Relaxed structures: P6/mmm YCu5(10-10) on I4/mmm Sr4P2O(001)

5 cells of YCu5(10-10) on 4 of Sr4P2O(001), with [1-210] along [010]; the film is strained by −4.0% and −4.3% in the plane and +4.7% along its normal. The learned potential PET-MAD placed the film on the substrate, for up to three pairs of terminations. DFT then relaxed up to 6 Å on each side of the interface, with the rest of the substrate held and the rest of the film rigid, and the same atoms of each slab alone.

The interface (75 Cu, 12 O, 24 P, 48 Sr and 15 Y atoms), relaxed in r2SCAN+rVV10:
174
Lattice="4.796 0 0 0 19.1839 0 0 0 50.4" pbc="T T F"
Sr 0.003 0.01 7.677
Sr 0.003 4.806 7.677
Sr 0.003 9.601 7.677
Sr 0.003 14.398 7.677
P 2.391 2.393 8.244
P 2.391 7.189 8.244
P 2.391 11.985 8.244
P 2.391 16.781 8.244
O 4.795 -0.001 10.27
O 4.795 4.795 10.27
O 4.795 9.591 10.27
O 4.795 14.387 10.27
Sr 2.397 0 10.387
Sr 4.793 2.398 10.39
Sr 2.397 4.796 10.387
Sr 4.793 7.194 10.39
Sr 2.397 9.592 10.387
Sr 4.793 11.99 10.39
Sr 2.397 14.388 10.387
Sr 4.793 16.786 10.39
P 2.398 2.398 12.598
P 2.398 7.194 12.598
P 2.398 11.99 12.598
P 2.398 16.786 12.598
Sr 0 0 13.234
Sr 0 4.796 13.234
Sr 0 9.592 13.234
Sr 0 14.388 13.234
Sr 2.398 2.398 15.626
Sr 2.398 7.194 15.626
Sr 2.398 11.99 15.626
Sr 2.398 16.786 15.626
P 0 0 16.262
P 0 4.796 16.262
P 0 9.592 16.262
P 0 14.388 16.262
Sr 2.398 0 18.416
Sr 0 2.398 18.416
O 2.398 2.398 18.416
Sr 2.398 4.796 18.416
Sr 0 7.194 18.416
O 2.398 7.194 18.416
Sr 2.398 9.592 18.416
Sr 0 11.99 18.416
O 2.398 11.99 18.416
Sr 2.398 14.388 18.416
Sr 0 16.786 18.416
O 2.398 16.786 18.416
P 0 0 20.571
P 0 4.796 20.571
P 0 9.592 20.571
P 0 14.388 20.571
Sr 2.398 2.398 21.207
Sr 2.398 7.194 21.207
Sr 2.398 11.99 21.207
Sr 2.398 16.786 21.207
Sr 0 0 23.599
Sr 0 4.796 23.599
Sr 0 9.592 23.599
Sr 0 14.388 23.599
P 2.398 2.398 24.235
P 2.398 7.194 24.235
P 2.398 11.99 24.235
P 2.398 16.786 24.235
O 0 9.6 26.231
O 0 14.378 26.22
Sr 0 7.225 26.338
Sr 2.398 9.617 26.332
Sr 0 11.991 26.286
Sr 2.398 14.363 26.325
Sr 0.001 16.752 26.321
Sr 2.398 4.815 26.423
Sr 2.399 19.16 26.415
O 0 4.798 26.485
O 0.001 19.176 26.46
Sr 0 2.392 26.572
P 2.399 11.995 28.388
P 2.399 7.312 28.48
P 2.399 16.668 28.456
P 2.4 2.367 28.847
Sr 0.001 9.71 29.095
Sr 0.001 14.286 29.094
Sr 0.001 18.91 29.138
Sr 0.001 5.041 29.155
Cu 2.399 8.134 30.664
Cu 2.4 12.043 30.675
Cu 2.4 15.95 30.665
Cu 2.399 0.599 30.76
Cu 2.399 4.323 30.852
Cu 1.207 2.449 31.611
Cu 3.593 2.449 31.608
Cu 1.244 6.271 31.734
Cu 3.555 6.271 31.734
Cu 1.25 17.83 31.736
Cu 3.549 17.83 31.736
Cu 1.261 10.108 31.777
Cu 3.539 10.108 31.777
Cu 1.261 13.982 31.782
Cu 3.539 13.982 31.782
Cu 0.002 8.194 32.218
Cu 0.002 12.045 32.183
Cu 0.002 15.903 32.204
Cu 0.002 0.541 32.276
Cu 0.001 4.363 32.278
Y 2.4 0.55 33.795
Cu 0.001 2.452 33.815
Y 2.4 4.361 33.808
Y 2.4 8.217 33.805
Y 2.4 12.048 33.809
Y 2.4 15.879 33.804
Cu 0.002 6.302 33.869
Cu 0.002 10.134 33.878
Cu 0.002 13.961 33.879
Cu 0.002 17.787 33.869
Cu 0.002 0.538 35.347
Cu 0.002 4.367 35.348
Cu 0.002 8.21 35.372
Cu 0.002 12.046 35.376
Cu 0.002 15.88 35.374
Cu 1.2 2.454 36.091
Cu 3.599 2.453 36.089
Cu 1.2 6.29 36.091
Cu 3.599 6.29 36.089
Cu 1.2 10.127 36.091
Cu 3.599 10.127 36.089
Cu 1.2 13.964 36.091
Cu 3.599 13.963 36.089
Cu 1.2 17.801 36.091
Cu 3.599 17.8 36.089
Cu 2.399 0.534 36.83
Cu 2.399 4.371 36.83
Cu 2.399 8.207 36.83
Cu 2.399 12.044 36.83
Cu 2.399 15.881 36.83
Y 0.002 0.541 38.327
Cu 2.4 2.454 38.317
Y 0.002 4.378 38.327
Cu 2.4 6.29 38.317
Y 0.002 8.215 38.327
Cu 2.4 10.127 38.317
Y 0.002 12.052 38.327
Cu 2.4 13.964 38.317
Y 0.002 15.888 38.327
Cu 2.4 17.801 38.317
Cu 2.397 0.533 39.832
Cu 2.397 4.37 39.832
Cu 2.397 8.207 39.832
Cu 2.397 12.044 39.832
Cu 2.397 15.88 39.832
Cu 1.199 2.452 40.554
Cu 3.588 2.453 40.566
Cu 1.199 6.289 40.554
Cu 3.588 6.289 40.566
Cu 1.199 10.126 40.554
Cu 3.588 10.126 40.566
Cu 1.199 13.962 40.554
Cu 3.588 13.963 40.566
Cu 1.199 17.799 40.554
Cu 3.588 17.8 40.566
Cu 0.002 0.532 41.282
Cu 0.002 4.369 41.282
Cu 0.002 8.206 41.282
Cu 0.002 12.043 41.282
Cu 0.002 15.88 41.282
Cu 4.792 2.452 42.75
Cu 4.792 6.289 42.75
Cu 4.792 10.126 42.75
Cu 4.792 13.963 42.75
Cu 4.792 17.799 42.75
Y 2.399 0.533 42.782
Y 2.399 4.37 42.782
Y 2.399 8.207 42.782
Y 2.399 12.043 42.782
Y 2.399 15.88 42.782

The strained slab of P6/mmm YCu5(10-10) alone (75 Cu and 15 Y atoms), relaxed in r2SCAN+rVV10:
90
Lattice="4.796 0 0 0 19.1839 0 0 0 25.6" pbc="T T F"
Cu 2.402 0.531 6.905
Cu 2.402 4.367 6.905
Cu 2.402 8.204 6.905
Cu 2.402 12.041 6.905
Cu 2.402 15.878 6.905
Cu 1.228 2.449 7.64
Cu 3.576 2.449 7.639
Cu 1.228 6.286 7.64
Cu 3.576 6.286 7.639
Cu 1.228 10.123 7.64
Cu 3.576 10.123 7.639
Cu 1.228 13.959 7.64
Cu 3.576 13.959 7.639
Cu 1.228 17.796 7.64
Cu 3.576 17.796 7.639
Cu 0.004 0.531 8.162
Cu 0.004 4.367 8.162
Cu 0.004 8.204 8.162
Cu 0.004 12.041 8.162
Cu 0.004 15.878 8.162
Y 2.403 0.532 9.728
Y 2.403 4.369 9.728
Y 2.403 8.206 9.728
Y 2.403 12.043 9.728
Y 2.403 15.88 9.728
Cu 0.004 2.449 9.786
Cu 0.004 6.286 9.786
Cu 0.004 10.123 9.786
Cu 0.004 13.96 9.786
Cu 0.004 17.796 9.786
Cu 0.005 0.531 11.295
Cu 0.005 4.367 11.295
Cu 0.005 8.204 11.295
Cu 0.005 12.041 11.295
Cu 0.005 15.878 11.295
Cu 1.204 2.449 12.017
Cu 3.602 2.449 12.015
Cu 1.204 6.286 12.017
Cu 3.602 6.286 12.015
Cu 1.204 10.123 12.017
Cu 3.602 10.123 12.015
Cu 1.204 13.96 12.017
Cu 3.602 13.959 12.015
Cu 1.204 17.797 12.017
Cu 3.602 17.796 12.015
Cu 2.403 0.53 12.756
Cu 2.403 4.367 12.756
Cu 2.403 8.203 12.756
Cu 2.403 12.04 12.756
Cu 2.403 15.877 12.756
Cu 2.403 2.45 14.243
Cu 2.403 6.286 14.243
Cu 2.403 10.123 14.243
Cu 2.403 13.96 14.243
Cu 2.403 17.797 14.243
Y 0.005 0.537 14.253
Y 0.005 4.374 14.253
Y 0.005 8.21 14.253
Y 0.005 12.047 14.253
Y 0.005 15.884 14.253
Cu 2.4 0.529 15.757
Cu 2.4 4.366 15.757
Cu 2.4 8.203 15.757
Cu 2.4 12.039 15.757
Cu 2.4 15.876 15.757
Cu 1.202 2.448 16.48
Cu 3.592 2.448 16.492
Cu 1.202 6.285 16.48
Cu 3.592 6.285 16.492
Cu 1.202 10.121 16.48
Cu 3.592 10.122 16.492
Cu 1.202 13.958 16.48
Cu 3.592 13.959 16.492
Cu 1.202 17.795 16.48
Cu 3.592 17.795 16.492
Cu 0.005 0.528 17.208
Cu 0.005 4.365 17.208
Cu 0.005 8.202 17.208
Cu 0.005 12.039 17.208
Cu 0.005 15.875 17.208
Y 2.403 0.529 18.708
Cu 4.795 2.448 18.675
Y 2.403 4.366 18.708
Cu 4.795 6.285 18.675
Y 2.403 8.202 18.708
Cu 4.795 10.122 18.675
Y 2.403 12.039 18.708
Cu 4.795 13.958 18.675
Y 2.403 15.876 18.708
Cu 4.795 17.795 18.675

The interface (75 Cu, 12 O, 24 P, 48 Sr and 15 Y atoms), relaxed in r2SCAN+rVV10:
174
Lattice="4.796 0 0 0 19.1839 0 0 0 50.4" pbc="T T F"
Sr 0.003 0.01 7.271
Sr 0.003 4.806 7.271
Sr 0.003 9.601 7.271
Sr 0.003 14.398 7.271
P 2.391 2.393 7.837
P 2.391 7.189 7.837
P 2.391 11.985 7.837
P 2.391 16.781 7.837
O 4.795 -0.001 9.864
O 4.795 4.795 9.864
O 4.795 9.591 9.864
O 4.795 14.387 9.864
Sr 2.397 0 9.98
Sr 4.793 2.398 9.984
Sr 2.397 4.796 9.98
Sr 4.793 7.194 9.984
Sr 2.397 9.592 9.98
Sr 4.793 11.99 9.984
Sr 2.397 14.388 9.98
Sr 4.793 16.786 9.984
P 2.398 2.398 12.191
P 2.398 7.194 12.191
P 2.398 11.99 12.191
P 2.398 16.786 12.191
Sr 0 0 12.827
Sr 0 4.796 12.827
Sr 0 9.592 12.827
Sr 0 14.388 12.827
Sr 2.398 2.398 15.219
Sr 2.398 7.194 15.219
Sr 2.398 11.99 15.219
Sr 2.398 16.786 15.219
P 0 0 15.855
P 0 4.796 15.855
P 0 9.592 15.855
P 0 14.388 15.855
Sr 2.398 0 18.01
Sr 0 2.398 18.01
O 2.398 2.398 18.01
Sr 2.398 4.796 18.01
Sr 0 7.194 18.01
O 2.398 7.194 18.01
Sr 2.398 9.592 18.01
Sr 0 11.99 18.01
O 2.398 11.99 18.01
Sr 2.398 14.388 18.01
Sr 0 16.786 18.01
O 2.398 16.786 18.01
P 0 0 20.165
P 0 4.796 20.165
P 0 9.592 20.165
P 0 14.388 20.165
Sr 2.398 2.398 20.801
Sr 2.398 7.194 20.801
Sr 2.398 11.99 20.801
Sr 2.398 16.786 20.801
Sr 0 0 23.193
Sr 0 4.796 23.193
Sr 0 9.592 23.193
Sr 0 14.388 23.193
P 2.398 2.398 23.829
P 2.398 7.194 23.829
P 2.398 11.99 23.829
P 2.398 16.786 23.829
O 0.001 0.003 25.868
Sr 2.399 0.001 25.93
Sr 0.001 2.398 25.89
O 0.001 4.793 25.87
Sr 2.399 4.795 25.931
Sr 0.001 7.19 25.961
O 0.001 9.593 25.978
Sr 2.399 9.583 26.009
Sr 0.001 11.99 25.987
O 0.001 14.386 25.976
Sr 2.399 14.398 26.008
Sr 0.001 16.79 25.96
P 2.4 2.397 28.088
P 2.399 7.135 28.164
P 2.4 16.845 28.16
P 2.401 11.991 28.318
Sr 0.004 0.063 28.601
Sr 0.004 4.73 28.602
Sr 0.004 9.593 28.715
Sr 0.004 14.387 28.713
Y 2.404 2.393 31.01
Y 2.406 17.457 31.049
Y 2.405 6.509 31.051
Y 2.405 13.737 31.348
Cu 0.003 0.436 31.412
Cu 4.795 4.344 31.412
Cu 0.004 8.25 31.414
Y 2.406 10.222 31.353
Cu 0.007 11.98 31.382
Cu 0.006 15.713 31.414
Cu 0.008 2.39 32.748
Cu 0.009 6.253 32.759
Cu 0.01 17.71 32.759
Cu 0.01 10.084 32.881
Cu 0.008 13.879 32.878
Cu 1.214 0.465 33.543
Cu 3.601 0.464 33.547
Cu 1.217 4.314 33.538
Cu 3.605 4.315 33.551
Cu 1.221 8.151 33.567
Cu 3.6 8.15 33.575
Cu 1.221 11.982 33.601
Cu 3.595 11.981 33.603
Cu 1.219 15.811 33.568
Cu 3.598 15.813 33.572
Cu 2.408 2.389 34.2
Cu 2.407 6.225 34.221
Cu 2.406 17.738 34.22
Cu 2.407 10.057 34.32
Cu 2.408 13.905 34.318
Y 0.009 2.39 35.725
Y 0.009 6.216 35.74
Y 0.009 17.748 35.74
Cu 2.407 0.476 35.791
Cu 2.407 4.303 35.791
Cu 2.407 8.123 35.81
Y 0.009 10.054 35.802
Cu 2.407 11.982 35.826
Y 0.009 13.911 35.801
Cu 2.407 15.839 35.81
Cu 2.407 2.389 37.311
Cu 2.407 6.226 37.311
Cu 2.407 10.062 37.311
Cu 2.407 13.899 37.311
Cu 2.407 17.736 37.311
Cu 1.208 0.471 38.053
Cu 3.606 0.472 38.054
Cu 1.208 4.308 38.053
Cu 3.606 4.309 38.054
Cu 1.208 8.145 38.053
Cu 3.606 8.145 38.054
Cu 1.208 11.982 38.053
Cu 3.606 11.982 38.054
Cu 1.208 15.819 38.053
Cu 3.606 15.819 38.054
Cu 0.009 2.39 38.753
Cu 0.009 6.227 38.753
Cu 0.009 10.064 38.753
Cu 0.009 13.9 38.753
Cu 0.009 17.737 38.753
Cu 0.006 0.472 40.257
Y 2.407 2.392 40.331
Cu 0.006 4.308 40.257
Y 2.407 6.229 40.331
Cu 0.006 8.145 40.257
Y 2.407 10.066 40.331
Cu 0.006 11.982 40.257
Y 2.407 13.902 40.331
Cu 0.006 15.819 40.257
Y 2.407 17.739 40.331
Cu 0.007 2.389 41.877
Cu 0.007 6.225 41.877
Cu 0.007 10.062 41.877
Cu 0.007 13.899 41.877
Cu 0.007 17.736 41.877
Cu 1.237 0.471 42.403
Cu 3.575 0.47 42.406
Cu 1.237 4.308 42.403
Cu 3.575 4.307 42.406
Cu 1.237 8.145 42.403
Cu 3.575 8.144 42.406
Cu 1.237 11.982 42.403
Cu 3.575 11.981 42.406
Cu 1.237 15.818 42.403
Cu 3.575 15.818 42.406
Cu 2.404 2.389 43.174
Cu 2.404 6.226 43.174
Cu 2.404 10.063 43.174
Cu 2.404 13.899 43.174
Cu 2.404 17.736 43.174

The strained slab of P6/mmm YCu5(10-10) alone (75 Cu and 15 Y atoms), relaxed in r2SCAN+rVV10:
90
Lattice="4.796 0 0 0 19.1839 0 0 0 25.6" pbc="T T F"
Y 2.413 2.387 6.844
Y 2.413 6.224 6.843
Y 2.413 10.061 6.844
Y 2.413 13.898 6.844
Y 2.413 17.735 6.844
Cu 0.012 0.469 6.895
Cu 0.012 4.306 6.895
Cu 0.012 8.143 6.895
Cu 0.012 11.98 6.895
Cu 0.012 15.816 6.895
Cu 0.015 2.388 8.355
Cu 0.015 6.225 8.355
Cu 0.015 10.061 8.355
Cu 0.015 13.898 8.355
Cu 0.015 17.735 8.355
Cu 1.224 0.469 9.083
Cu 3.603 0.469 9.084
Cu 1.224 4.306 9.083
Cu 3.603 4.306 9.084
Cu 1.224 8.143 9.083
Cu 3.603 8.143 9.084
Cu 1.224 11.98 9.083
Cu 3.603 11.98 9.084
Cu 1.224 15.817 9.083
Cu 3.603 15.817 9.084
Cu 2.413 2.388 9.817
Cu 2.413 6.225 9.817
Cu 2.413 10.061 9.817
Cu 2.413 13.898 9.817
Cu 2.413 17.735 9.817
Cu 2.413 0.47 11.34
Y 0.016 2.389 11.321
Cu 2.413 4.306 11.34
Y 0.015 6.226 11.321
Cu 2.413 8.143 11.34
Y 0.015 10.062 11.321
Cu 2.413 11.98 11.34
Y 0.015 13.899 11.321
Cu 2.413 15.817 11.34
Y 0.016 17.736 11.321
Cu 2.413 2.388 12.848
Cu 2.413 6.224 12.848
Cu 2.413 10.061 12.848
Cu 2.413 13.898 12.848
Cu 2.413 17.735 12.848
Cu 1.215 0.47 13.589
Cu 3.613 0.471 13.591
Cu 1.215 4.307 13.589
Cu 3.613 4.308 13.591
Cu 1.215 8.144 13.589
Cu 3.613 8.144 13.591
Cu 1.215 11.981 13.589
Cu 3.613 11.981 13.591
Cu 1.215 15.817 13.589
Cu 3.613 15.818 13.591
Cu 0.015 2.389 14.289
Cu 0.015 6.226 14.289
Cu 0.015 10.062 14.289
Cu 0.015 13.899 14.289
Cu 0.015 17.736 14.289
Cu 0.013 0.47 15.794
Cu 0.013 4.307 15.794
Cu 0.013 8.144 15.794
Cu 0.013 11.981 15.794
Cu 0.013 15.818 15.794
Y 2.414 2.391 15.867
Y 2.414 6.228 15.867
Y 2.414 10.064 15.867
Y 2.414 13.901 15.867
Y 2.414 17.738 15.867
Cu 0.014 2.387 17.414
Cu 0.014 6.224 17.414
Cu 0.014 10.061 17.414
Cu 0.014 13.898 17.414
Cu 0.014 17.735 17.414
Cu 1.244 0.47 17.94
Cu 3.582 0.469 17.943
Cu 1.244 4.307 17.94
Cu 3.582 4.306 17.943
Cu 1.244 8.144 17.94
Cu 3.582 8.143 17.943
Cu 1.244 11.98 17.94
Cu 3.582 11.98 17.943
Cu 1.244 15.817 17.94
Cu 3.582 15.816 17.943
Cu 2.41 2.388 18.711
Cu 2.41 6.225 18.711
Cu 2.41 10.062 18.711
Cu 2.41 13.898 18.711
Cu 2.41 17.735 18.711
